Relaxed structures: amorphous SiO2/HfO2 with an oxide layer of 50% Nb and 50% Te

Each slab has the added oxide between SiO2 below and HfO2 above. Learned potentials melted, quenched and relaxed it. DFT then relaxed only its middle, for up to 12 steps.

A slab (Hf24Nb4O114Si24Te4), relaxed in r2SCAN:
170
Lattice="10.5 0 0 0 10.5 0 0 0 30" pbc="T T F"
O 7.79 6.24 5.296
O 4.939 6.402 5.347
O 10.41 6.859 5.286
O 6.233 4.165 5.521
O 9.533 4.225 5.626
O 2.525 7.428 5.671
O 0.733 9.463 5.657
O 2.498 0.951 5.836
O 10.414 1.648 5.942
O 7.831 2.153 5.918
Si 6.339 5.727 5.851
Si 9.263 5.832 5.878
Si 0.988 7.881 6.006
O 5.089 1.95 6.08
Si 1.001 0.464 6.284
Si 6.422 2.822 6.388
Si 9.294 2.764 6.352
Si 3.802 6.824 6.463
Si 3.625 1.691 6.747
O 2.949 3.075 7.234
O 4.55 7.909 7.428
O 3.467 5.588 7.496
O 6.349 5.993 7.458
O 9.305 6.053 7.503
O 0.857 7.606 7.608
O 1.061 4.887 7.845
O 0.977 0.293 7.889
O 7.126 8.416 7.932
O 3.947 0.714 7.981
O 9.174 3.035 7.975
O 6.599 3.22 7.975
Si 2.572 4.368 8.108
Si 0.24 6.236 8.238
Si 5.906 7.375 8.163
O 9.079 9.995 8.621
O 6.504 0.295 8.726
Si 7.905 3.385 8.952
Si 7.565 9.588 8.951
Si 0.074 10.37 9.144
Si 4.987 0.758 9.226
O 3.17 4.167 9.596
O 7.978 4.793 9.716
O 5.571 7.254 9.725
O 0.159 6.323 9.825
O 4.87 2.173 10.012
O 0.718 9.149 9.999
O 7.896 2.257 10.148
O 0.049 1.124 10.172
O 4.425 10.135 10.249
O 7.412 8.949 10.478
Si 4.413 3.658 10.564
O 5.711 4.55 10.8
Si 6.351 7.81 11.022
Si 7.433 5.046 11.258
Si 0.044 6.035 11.415
Si 1.069 8.903 11.562
Si 4.123 9.578 11.71
Si 0.154 1.209 11.779
Si 7.853 2.258 11.757
O 1.229 4.981 11.849
O 9.12 5.475 11.83
O 6.966 6.543 11.781
O 2.684 8.855 11.783
O 3.545 3.53 11.975
O 0.453 7.5 12.088
O 5.285 8.488 12.056
O 1.255 2.299 12.173
O 6.705 1.21 12.293
O 7.507 3.731 12.311
O 9.231 1.684 12.385
O 0.511 10.223 12.367
Si 2 3.702 12.456
O 4.259 0.228 12.865
Nb 5.748 0.906 13.857
O 2.067 3.883 14.083
O 5.109 2.492 14.525
Te 3.594 7.252 14.475
O 4.452 5.247 14.565
O 6.883 7.046 14.745
O 2.631 8.976 14.85
O 7.433 1.278 14.908
O 5.695 9.679 14.856
Te 7.665 5.311 14.975
Nb 3.657 3.674 15.122
O 9.408 6.049 15.082
O 2.133 6.374 15.281
O 2.763 1.588 15.41
O 8.336 9.162 15.406
Te 8.637 0.406 16.026
O 4.602 7.543 16.044
Te 6.434 8.409 16.035
Nb 2.481 10.434 16.058
Nb 0.477 6.179 16.195
O 7.452 4.961 16.772
O 3.692 4.047 16.9
O 0.469 4.586 17.04
O 0.871 10.274 17.014
O 0.355 7.57 17.285
O 3.831 10.198 17.294
O 7.439 0.124 17.457
O 5.627 5.787 18.705
O 9.083 3.096 18.808
O 5.748 3.228 18.814
Hf 0.455 9.245 18.773
O 2.201 3.047 18.899
Hf 3.935 4.494 18.942
Hf 7.415 4.611 18.897
O 2.163 5.553 18.855
O 9.243 5.59 18.867
O 2.301 8.218 18.867
O 9.042 8.286 18.859
O 5.716 8.747 19.032
Hf 0.448 4.346 19.108
Hf 3.762 9.575 19.215
Hf 7.623 9.635 19.288
O 9.561 0.194 19.45
O 1.849 0.089 19.634
O 4.223 0.792 20.137
Hf 5.66 7.067 20.346
O 7.231 0.766 20.364
Hf 2.345 1.839 20.395
Hf 9.053 1.904 20.359
Hf 5.722 2.111 20.436
Hf 2.177 6.893 20.414
Hf 9.212 6.928 20.408
O 7.377 5.915 20.502
O 3.975 5.885 20.57
O 0.446 5.71 20.692
O 0.422 2.84 20.776
O 3.955 3.236 20.84
O 0.425 8.303 20.751
O 7.46 3.27 20.858
O 3.917 8.396 20.909
O 7.484 8.403 20.926
O 2.192 1.982 22.53
O 5.69 1.981 22.53
O 9.191 1.981 22.531
O 2.189 7.231 22.531
O 5.692 7.232 22.533
O 9.191 7.232 22.533
O 2.195 4.507 22.723
O 5.691 4.506 22.726
O 9.192 4.505 22.73
O 2.192 9.757 22.726
O 5.694 9.756 22.725
O 9.191 9.755 22.73
Hf 0.443 3.393 23.014
Hf 3.942 3.392 23.015
Hf 7.441 3.393 23.015
Hf 0.442 8.642 23.017
Hf 3.942 8.644 23.015
Hf 7.441 8.642 23.02
Hf 2.193 0.729 24.113
Hf 5.693 0.727 24.113
Hf 9.192 0.728 24.115
Hf 2.193 5.977 24.113
Hf 5.691 5.977 24.116
Hf 9.193 5.977 24.116
O 0.443 2.019 24.484
O 3.942 2.021 24.486
O 7.438 2.019 24.485
O 0.445 4.827 24.539
O 3.943 4.83 24.542
O 7.44 4.831 24.539
O 0.442 7.267 24.488
O 3.938 7.271 24.485
O 7.441 7.27 24.491
O 0.443 10.08 24.54
O 3.943 10.081 24.54
O 7.441 10.08 24.544

A slab (Hf24Nb4O114Si24Te4), relaxed in r2SCAN:
170
Lattice="10.5 0 0 0 10.5 0 0 0 30" pbc="T T F"
O 7.074 5.351 5.313
O 8.519 3.264 5.384
O 4.987 6.878 5.473
O 9.658 9.838 5.504
O 0.181 1.954 5.652
O 0.359 4.674 5.665
O 2.232 6.563 5.743
O 10.15 7.222 5.676
O 5.812 2.971 5.751
O 3.707 4.437 5.787
O 7.643 7.976 5.753
Si 7.146 3.866 5.981
Si 6.57 6.749 5.963
Si 9.993 3.36 6.075
Si 3.713 6.039 6.136
Si 0.732 6.16 6.244
Si 9.18 8.419 6.18
Si 0.029 0.477 6.304
O 3.584 1.677 6.396
Si 4.358 3.107 6.485
O 1.559 10.446 6.512
Si 2.772 0.63 7.354
O 7.267 3.893 7.606
O 6.54 6.491 7.551
O 9.779 0.637 7.748
O 9.819 3.483 7.687
O 3.912 6.239 7.74
O 9.44 8.628 7.799
O 0.684 6.24 7.874
O 3.672 9.899 7.956
O 4.418 3.445 8.055
O 2.139 1.494 8.582
Si 8.556 4.02 8.561
Si 5.299 6.483 8.563
Si 9.726 9.904 8.825
O 8.817 5.601 8.884
O 5.271 7.997 9.174
Si 10.308 6.211 9.254
Si 4.251 9.251 9.294
Si 4.434 3.881 9.601
O 5.367 5.249 9.655
O 8.397 9.915 9.746
O 0.599 10.118 9.684
O 8.422 3.178 9.928
Si 1.394 1.041 9.968
O 2.924 8.694 10.007
O 4.91 0.021 10.051
O 2.938 4.253 10.063
O 10.21 7.569 10.181
O 0.572 5.215 10.307
O 0.221 2.015 10.503
O 4.83 2.617 10.569
O 2.635 1.026 11.024
Si 4.276 1.15 11.049
Si 2.023 5.119 11.044
Si 9.251 2.393 11.094
Si 8.149 10.069 11.347
O 2.756 6.513 11.37
Si 2.834 8.119 11.505
O 8.365 1.145 11.625
Si 10.418 8.083 11.754
O 6.744 9.516 11.907
O 1.412 8.639 12.076
O 9.353 9.253 12.065
O 4.182 8.589 12.248
O 9.448 3.288 12.415
O 4.791 0.666 12.516
O 1.803 4.402 12.462
Te 9.087 5.184 12.819
O 10.18 6.904 12.823
Si 5.342 9.63 12.769
Si 1.424 4.452 14.024
O 7.668 5.082 14.116
O 10.342 4.828 14.211
O 5.608 9.191 14.273
O 1.811 2.998 14.658
O 2.362 5.377 15.002
O 2.215 8.305 15.316
O 6.725 0.782 15.391
O 5.402 3.093 15.521
Te 6.64 5.577 15.675
O 7.296 7.316 15.843
Te 0.438 8.482 15.829
Te 8.398 0.947 16.231
Hf 5.943 8.884 16.185
Nb 2.582 3.502 16.352
O 4.54 7.539 16.537
Hf 2.782 6.685 16.608
Nb 5.479 1.876 16.763
O 3.472 1.982 16.876
O 7.762 4.782 16.909
O 3.84 4.83 16.977
O 0.71 7.042 16.975
O 7.934 9.773 17.034
O 4.805 10.359 17.022
O 0.998 4.103 17.075
O 0.636 9.887 17.107
O 7.538 2.067 17.428
O 5.531 3.015 18.448
O 6.153 8.529 18.6
O 2.562 6.007 18.706
O 2.495 8.627 18.662
O 9.585 0.722 18.821
O 9.574 3.328 18.824
O 2.464 0.549 18.942
O 2.527 3.425 18.931
Hf 7.913 4.624 18.931
O 6.041 5.652 18.883
O 9.548 5.84 18.866
O 9.623 8.723 18.953
Hf 4.279 9.87 18.993
O 6.085 0.492 19.066
Hf 0.734 4.522 19.073
Hf 4.249 4.576 19.091
Nb 0.867 9.761 19.093
Hf 7.804 9.765 19.167
Nb 9.505 1.967 20.236
Hf 6.061 7.176 20.243
Hf 5.969 1.994 20.339
O 7.72 3.067 20.339
Hf 9.564 7.213 20.335
Hf 2.589 7.255 20.306
Hf 2.547 1.981 20.356
O 4.344 8.365 20.413
O 0.689 3.03 20.589
O 4.316 3.16 20.648
O 7.761 8.322 20.584
O 0.888 8.416 20.552
O 0.687 0.543 20.714
O 4.24 0.603 20.743
O 7.822 5.82 20.724
O 0.851 5.853 20.737
O 4.241 5.861 20.746
O 7.953 0.61 20.784
O 2.543 1.733 22.423
O 6.048 1.73 22.422
O 9.546 1.733 22.426
O 2.543 6.984 22.424
O 6.048 6.98 22.42
O 9.549 6.981 22.42
O 2.547 4.454 22.619
O 6.047 4.453 22.613
O 9.547 4.453 22.621
O 2.546 9.706 22.621
O 6.048 9.702 22.616
O 9.546 9.704 22.616
Hf 0.795 0.32 22.908
Hf 4.297 0.318 22.905
Hf 7.797 0.32 22.907
Hf 0.797 5.569 22.908
Hf 4.297 5.568 22.904
Hf 7.797 5.567 22.902
Hf 2.546 2.982 24.008
Hf 6.046 2.982 24.005
Hf 9.546 2.982 24.012
Hf 2.545 8.232 24.009
Hf 6.047 8.23 24.005
Hf 9.546 8.231 24.006
O 0.796 1.687 24.383
O 4.296 1.685 24.377
O 7.797 1.687 24.382
O 0.797 4.13 24.435
O 4.298 4.127 24.431
O 7.793 4.13 24.433
O 0.794 6.937 24.383
O 4.298 6.935 24.378
O 7.798 6.936 24.375
O 0.793 9.38 24.433
O 4.297 9.377 24.432
O 7.795 9.378 24.433

A slab (Hf24Nb4O114Si24Te4), relaxed in r2SCAN:
170
Lattice="10.5 0 0 0 10.5 0 0 0 30" pbc="T T F"
O 1.726 0.815 5.3
O 8.563 4.352 5.353
O 8.873 7.211 5.433
O 9.904 9.843 5.421
O 4.494 1.259 5.498
O 7.326 1.817 5.623
O 9.898 2.016 5.658
O 2.766 3.223 5.681
O 5.592 3.574 5.905
Si 0.227 0.651 5.962
Si 2.967 1.622 5.992
Si 8.563 2.838 6.039
Si 8.208 5.837 6.009
O 6.58 5.995 5.962
Si 5.797 2.002 6.166
O 1.761 5.754 6.185
Si 9.53 8.482 6.248
Si 2.728 4.519 6.634
Si 5.654 4.928 6.77
O 0.451 7.987 6.802
O 4.114 5.325 6.896
Si 1.43 6.865 7.337
O 8.553 8.902 7.462
O 0.432 0.506 7.577
O 2.876 1.287 7.586
O 8.64 5.703 7.58
O 5.712 1.647 7.737
O 8.455 3.114 7.653
O 2.188 3.916 8.05
O 2.737 7.598 7.967
O 6.353 4.644 8.216
Si 7.969 4.474 8.427
Si 1.719 0.686 8.561
O 0.811 6.047 8.588
O 6.681 10.021 8.88
Si 8.082 9.222 8.959
Si 5.957 0.938 9.146
O 2.191 9.789 9.209
Si 1.644 4.827 9.255
Si 2.802 8.326 9.414
O 7.88 7.827 9.778
O 9.12 10.134 9.832
O 1.379 1.598 9.857
O 4.342 8.259 9.941
O 4.609 0.669 10.019
O 8.374 4.511 9.964
O 6.876 1.919 10.053
O 2.929 5.309 10.145
O 0.602 4.151 10.255
O 1.942 7.622 10.636
Si 2.599 6.317 11.393
Si 7.754 7.729 11.395
Si 1.374 1.386 11.479
Si 4.703 8.191 11.536
Si 9.258 10.285 11.459
Si 4.352 0.596 11.637
Si 8.242 4.671 11.56
Si 7.009 1.938 11.677
O 0.284 0.215 11.819
O 6.269 8.149 11.838
Si 0.622 4.215 11.872
O 7.85 6.2 11.898
O 8.253 0.946 12.02
O 2.889 1.157 11.97
O 8.811 8.805 12.035
O 7.243 3.502 12.095
O 3.925 6.882 12.141
O 4.241 9.581 12.193
O 5.604 1.401 12.303
O 1.004 2.725 12.324
O 1.595 5.451 12.344
O 9.625 4.491 12.368
O 8.164 2.513 14.727
O 8.017 9.956 15.181
Te 7.416 4.217 15.278
O 0.068 0.464 15.389
Te 6.731 8.447 15.438
O 5.329 9.674 15.455
O 5.778 3.444 15.566
O 5.218 6.911 15.839
Nb 8.779 1.085 15.875
Te 1.732 10.202 16.067
O 2.256 6.796 16.649
O 3.476 4.494 16.672
O 9.849 2.56 16.792
O 0.634 8.866 16.836
O 7.862 4.566 17.031
O 4.821 1.234 17.061
Te 0.98 3.328 17.09
Nb 4.029 6.259 17.097
O 0.184 5.1 17.228
O 3.329 9.181 17.225
O 1.906 1.12 17.32
O 6.729 8.678 17.322
O 7.748 1.19 17.352
Nb 0.411 7.003 17.417
Hf 4.892 3.303 17.468
Nb 5.023 10.02 17.476
O 9.205 7.417 18.045
O 5.469 5.124 18.097
O 4.027 7.146 18.869
O 3.666 2.946 19.024
O 0.989 2.982 18.98
O 6.256 2.966 19.1
Hf 7.468 4.775 19.146
O 1.204 7.033 19.111
O 6.279 10.191 19.107
O 8.915 10.223 19.226
O 8.762 3.157 19.316
O 3.825 10.296 19.255
Hf 7.776 8.499 19.35
O 1.295 10.148 19.421
Hf 7.798 1.423 19.528
O 6.855 6.721 19.456
Hf 2.464 1.412 19.581
Hf 2.638 8.565 19.599
O 9.199 5.285 20.292
Hf 10.297 3.291 20.703
Hf 5.17 6.628 20.686
O 9.291 8.272 20.729
Hf 10.299 10.14 20.749
Hf 4.928 3.294 20.769
Hf 0.049 6.619 20.822
O 4.018 5.045 20.864
Hf 5.155 10.25 20.858
O 9.27 1.435 20.998
O 4.022 8.431 21.027
O 3.921 1.474 21.084
O 6.523 4.773 21.081
O 6.534 1.363 21.184
O 1.241 1.61 21.164
O 1.072 4.891 21.249
O 1.329 8.397 21.239
O 6.588 8.619 21.154
O 0.107 3.196 22.858
O 5.357 3.196 22.864
O 0.105 6.697 22.86
O 5.355 6.698 22.865
O 0.105 10.195 22.859
O 5.354 10.197 22.865
O 2.636 3.197 23.058
O 7.884 3.197 23.062
O 2.634 6.696 23.059
O 7.882 6.7 23.062
O 2.633 10.197 23.059
O 7.882 10.198 23.062
Hf 1.522 1.447 23.342
Hf 1.523 4.945 23.343
Hf 6.773 4.947 23.349
Hf 1.521 8.446 23.343
Hf 6.771 1.448 23.35
Hf 6.769 8.448 23.352
Hf 4.108 3.195 24.449
Hf 9.36 3.196 24.446
Hf 4.106 6.695 24.449
Hf 9.358 6.697 24.446
Hf 4.105 10.196 24.449
Hf 9.358 10.196 24.446
O 0.153 1.447 24.814
O 5.402 1.446 24.822
O 0.154 4.944 24.814
O 5.402 4.946 24.819
O 0.153 8.447 24.817
O 5.401 8.447 24.824
O 2.961 1.447 24.872
O 8.213 1.448 24.875
O 2.962 4.947 24.873
O 8.214 4.949 24.874
O 2.96 8.447 24.871
O 8.213 8.449 24.875

A slab (Hf24Nb4O114Si24Te4), relaxed in r2SCAN:
170
Lattice="10.5 0 0 0 10.5 0 0 0 30" pbc="T T F"
O 9.453 1.031 5.485
O 2.692 1.472 5.498
O 0.976 9.902 5.477
O 3.265 4.152 5.72
O 4.354 6.725 5.744
O 9.105 8.671 5.684
O 3.424 9.337 5.671
O 8.498 3.562 5.867
Si 9.963 10.041 5.997
O 0.69 3.065 6.116
Si 2.359 10.477 6.093
Si 2.338 2.895 6.248
O 5.934 4.643 6.155
O 8.193 6.123 6.211
Si 9.647 2.476 6.28
Si 4.397 5.188 6.358
Si 4.208 8.184 6.491
Si 7.524 4.675 6.595
Si 8.807 7.499 6.817
O 5.645 8.907 6.769
O 9.979 10.101 7.619
O 2.252 0.192 7.725
O 10.143 7.243 7.68
O 9.347 2.107 7.843
O 2.799 2.696 7.805
O 3.351 7.867 7.844
O 3.961 5.355 7.927
O 7.769 8.031 7.924
O 7.481 0.161 7.971
Si 6.704 9.219 7.954
O 7.533 4.379 8.182
Si 9.003 0.622 8.401
Si 2.952 1.328 8.669
Si 3.072 6.487 8.679
O 1.5 6.109 8.812
O 4.458 0.77 8.933
Si 0.055 6.713 9.104
O 5.861 9.174 9.363
O 9.753 5.332 9.461
Si 8.245 4.72 9.653
O 9.304 0.207 9.932
O 10.484 8.088 9.985
O 2.183 1.617 10.054
Si 4.759 10.107 10.112
O 3.627 6.644 10.166
O 8.243 3.26 10.422
O 3.399 9.245 10.493
O 7.65 5.921 10.594
Si 9.618 9.282 10.705
O 8.19 8.579 11.011
Si 3.258 7.791 11.252
Te 1.586 2.866 11.352
O 5.242 0.276 11.493
Si 8.125 7.082 11.684
O 3.173 3.728 11.76
Si 8.337 2.606 11.927
O 1.815 7.362 11.881
O 10.456 9.828 11.992
O 9.835 1.933 12.196
O 9.62 6.997 12.326
O 4.463 7.774 12.301
O 7.364 1.409 12.36
O 1.714 1.362 12.508
O 5.093 5.227 12.694
Si 0.231 0.682 12.825
Si 5.796 1.086 12.805
O 5.201 2.593 12.774
O 6.986 7.063 12.797
O 8.385 3.908 12.882
Si 0.647 6.783 12.898
Si 4.292 3.87 12.994
O 0.628 5.165 13.037
Si 5.437 6.762 13.09
O 5.527 0.414 14.232
Nb 9.79 4.093 14.18
O 0.984 7.562 14.29
O 0.111 0.396 14.384
O 3.609 3.951 14.436
O 1.047 3.184 14.482
O 5.164 7.097 14.612
O 9.146 5.462 15.054
O 9.063 2.562 15.201
O 3.032 1.405 15.481
O 8.809 8.31 15.722
Te 2.43 3.132 15.755
O 3.228 9.02 15.866
Te 9.758 0.974 16.045
Hf 4.609 0.26 16.133
Nb 1.64 7.931 16.058
O 2.97 6.544 16.399
Nb 4.71 7.367 16.411
Te 8.876 6.847 16.734
O 5.702 9.082 16.732
O 0.63 2.026 16.808
O 0.338 6.38 16.773
O 0.66 9.326 16.818
O 5.81 5.995 16.912
O 5.489 1.964 16.951
O 4.229 0.104 18.255
O 9.664 0.643 18.515
O 4.476 7.543 18.506
O 9.642 7.668 18.508
O 7.06 3.981 18.614
O 1.811 4.074 18.649
O 4.593 4.083 18.596
O 9.822 4.081 18.585
O 1.74 7.644 18.619
Nb 5.828 2.461 18.72
O 1.673 0.591 18.806
O 6.834 0.619 18.752
O 6.999 7.571 18.768
Hf 0.548 5.777 18.889
Hf 5.755 9.299 18.912
Hf 0.493 9.397 18.924
Hf 0.512 2.345 18.985
Hf 5.779 5.785 18.959
Hf 3.188 0.473 20.084
Hf 8.355 0.605 20.142
O 4.395 2.17 20.057
Hf 3.2 4.05 20.118
Hf 8.467 4.068 20.149
Hf 3.143 7.569 20.135
Hf 8.409 7.619 20.196
O 9.601 5.879 20.323
O 9.594 2.316 20.434
O 4.311 5.838 20.38
O 4.36 9.269 20.414
O 9.563 9.365 20.375
O 1.811 5.829 20.55
O 1.878 2.366 20.6
O 7.059 2.367 20.555
O 7.085 5.753 20.59
O 1.811 9.282 20.591
O 7.061 9.348 20.605
O 2.972 0.574 22.267
O 8.223 0.574 22.269
O 2.972 4.068 22.265
O 8.221 4.07 22.27
O 2.97 7.573 22.263
O 8.22 7.571 22.268
O 0.444 0.577 22.463
O 5.694 0.569 22.457
O 0.442 4.072 22.461
O 5.693 4.066 22.462
O 0.443 7.573 22.463
O 5.692 7.567 22.459
Hf 6.812 2.318 22.75
Hf 1.557 5.822 22.747
Hf 1.558 9.324 22.749
Hf 6.809 9.319 22.75
Hf 1.562 2.325 22.751
Hf 6.808 5.818 22.751
Hf 4.221 7.567 23.848
Hf 4.226 0.568 23.851
Hf 9.475 0.573 23.854
Hf 4.223 4.066 23.851
Hf 9.474 4.07 23.854
Hf 9.471 7.571 23.853
O 2.931 2.322 24.227
O 8.18 2.322 24.227
O 2.927 5.823 24.218
O 8.176 5.824 24.225
O 2.928 9.319 24.222
O 8.178 9.322 24.225
O 0.123 2.324 24.28
O 5.373 2.315 24.276
O 0.119 5.82 24.276
O 5.368 5.816 24.274
O 0.119 9.323 24.275
O 5.37 9.318 24.272

A slab (Hf24Nb4O114Si24Te4), relaxed in r2SCAN:
170
Lattice="10.5 0 0 0 10.5 0 0 0 30" pbc="T T F"
O 9.097 1.572 5.269
O 8.231 4.339 5.358
O 7.171 6.848 5.36
O 8.261 9.441 5.415
O 0.413 10.182 5.659
Si 9.341 0.075 5.921
O 5.529 4.785 6.03
Si 7.1 5.345 6.04
Si 7.196 8.347 6.047
O 3.192 10.084 6.011
Si 8.939 3.014 6.061
O 5.653 8.899 6.065
O 5.599 0.946 6.244
O 2.897 3.779 6.483
O 10.487 3.394 6.572
Si 4.717 10.113 6.63
Si 1.708 10.411 6.642
O 1.726 1.472 7.081
O 7.702 2.66 7.085
Si 1.526 3.075 7.146
Si 4.393 4.19 7.088
Si 6.295 1.896 7.382
O 9.164 0.213 7.538
O 7.541 5.536 7.599
O 7.702 8.119 7.577
O 5.116 2.912 7.784
O 1.435 9.415 7.899
O 4.487 10.1 8.239
O 4.138 5.215 8.321
Si 7.386 6.855 8.543
O 6.744 0.899 8.573
O 1.603 3.578 8.679
Si 8.28 0.438 8.859
O 5.848 6.997 9.042
Si 1.637 9.52 9.54
Si 4.815 5.845 9.628
O 9.042 1.619 9.687
Si 4.498 0.121 9.789
O 8.356 6.606 9.809
O 8.093 9.722 9.937
O 1.578 7.995 10.075
O 2.966 10.237 10.149
O 0.468 10.482 10.105
O 4.772 1.689 10.22
Si 1.644 3.81 10.245
O 5.48 4.497 10.29
O 1.269 5.357 10.529
O 3.686 6.51 10.611
O 5.525 9.655 10.582
Si 10.286 1.328 10.682
O 0.687 2.663 10.827
Si 4.669 3.19 10.895
O 3.098 3.566 10.867
Si 2.079 6.711 10.931
Si 7.045 9.488 11.168
Si 8.388 6.782 11.435
O 7.242 7.944 11.702
O 9.805 7.461 11.819
O 9.854 1.102 12.215
O 8.173 5.354 12.213
O 7.084 0.065 12.379
O 5.119 3.209 12.437
O 1.737 6.965 12.522
Si 0.338 7.704 13.05
O 7.651 2.663 13.09
O 10.03 3.645 13.191
Si 8.43 4.105 13.289
Si 10.342 2.061 13.444
Te 4.919 9.05 13.419
O 3.365 10.05 13.434
O 0.731 9.198 13.452
O 1.315 1.617 13.925
Te 4.027 2.962 14.041
Nb 7.462 0.968 14.127
O 4.456 7.466 14.338
O 8.349 9.443 14.287
O 10.06 7.111 14.375
O 9.307 1.608 14.636
O 5.617 2.052 14.667
O 4.127 4.752 14.692
Hf 1.719 10.326 14.737
O 8.085 4.593 14.775
O 5.782 10.034 14.78
Nb 3.457 6.411 15.611
Te 9.049 8.305 15.585
O 2.294 7.874 15.837
O 7.67 7.069 15.874
O 7.507 0.879 16.042
O 3.596 2.426 16.061
O 3.241 10.319 16.133
O 0.193 10.474 16.093
Hf 5.063 0.864 16.368
O 1.989 5.25 16.556
Hf 8.179 5.187 16.625
O 0.562 2.582 16.676
Nb 9.627 1.434 16.766
O 9.943 6.017 17.113
O 4.415 6.811 17.08
O 8.449 3.197 17.283
Hf 2.352 3.217 17.421
Hf 3.19 8.797 17.564
Si 0.92 5.809 17.717
O 5.106 9.729 17.702
O 5.694 1.9 17.882
O 6.72 5.014 18.081
O 9.581 0.863 18.527
O 3.801 4.375 18.465
O 1.628 7.063 18.485
O 2.053 9.899 18.614
O 0.825 4.465 18.69
Hf 7.05 2.987 18.82
O 2.562 2.044 18.916
O 6.805 7.923 18.877
Hf 5.481 6.416 19.133
O 4.026 8.032 19.411
Nb 5.78 10.081 19.514
O 7.168 0.895 19.735
O 8.704 2.961 20.142
O 9.125 5.957 20.088
O 4.281 0.341 20.214
Hf 2.224 0.528 20.22
O 5.67 3.47 20.268
Te 3.822 3.875 20.302
Hf 10.168 4.382 20.389
Hf 2.34 7.381 20.443
Hf 9.154 0.815 20.527
Hf 8.01 7.617 20.492
O 9.057 9.368 20.542
O 3.9 5.785 20.558
O 6.471 6.199 20.828
O 0.654 1.91 20.855
O 1.145 5.793 20.991
O 6.358 9.129 20.998
O 1.498 9.194 20.97
O 2.469 0.563 22.568
O 7.721 0.57 22.575
O 2.471 4.066 22.569
O 7.721 4.06 22.575
O 2.47 7.564 22.573
O 7.72 7.565 22.574
O 5.193 0.566 22.764
O 10.442 0.564 22.763
O 5.193 4.064 22.767
O 10.443 4.066 22.766
O 5.194 7.564 22.768
O 10.442 7.565 22.767
Hf 1.057 2.315 23.05
Hf 6.31 2.315 23.06
Hf 1.058 5.816 23.055
Hf 6.307 5.814 23.057
Hf 1.058 9.315 23.054
Hf 6.308 9.316 23.055
Hf 3.721 0.563 24.153
Hf 8.973 0.564 24.158
Hf 3.721 4.062 24.156
Hf 8.973 4.064 24.159
Hf 3.722 7.563 24.157
Hf 8.972 7.564 24.157
O 2.427 2.315 24.523
O 7.678 2.318 24.537
O 2.427 5.815 24.53
O 7.678 5.816 24.53
O 2.427 9.319 24.528
O 7.678 9.318 24.528
O 4.869 2.312 24.582
O 10.121 2.313 24.579
O 4.869 5.813 24.582
O 10.12 5.814 24.581
O 4.868 9.314 24.579
O 10.12 9.315 24.581
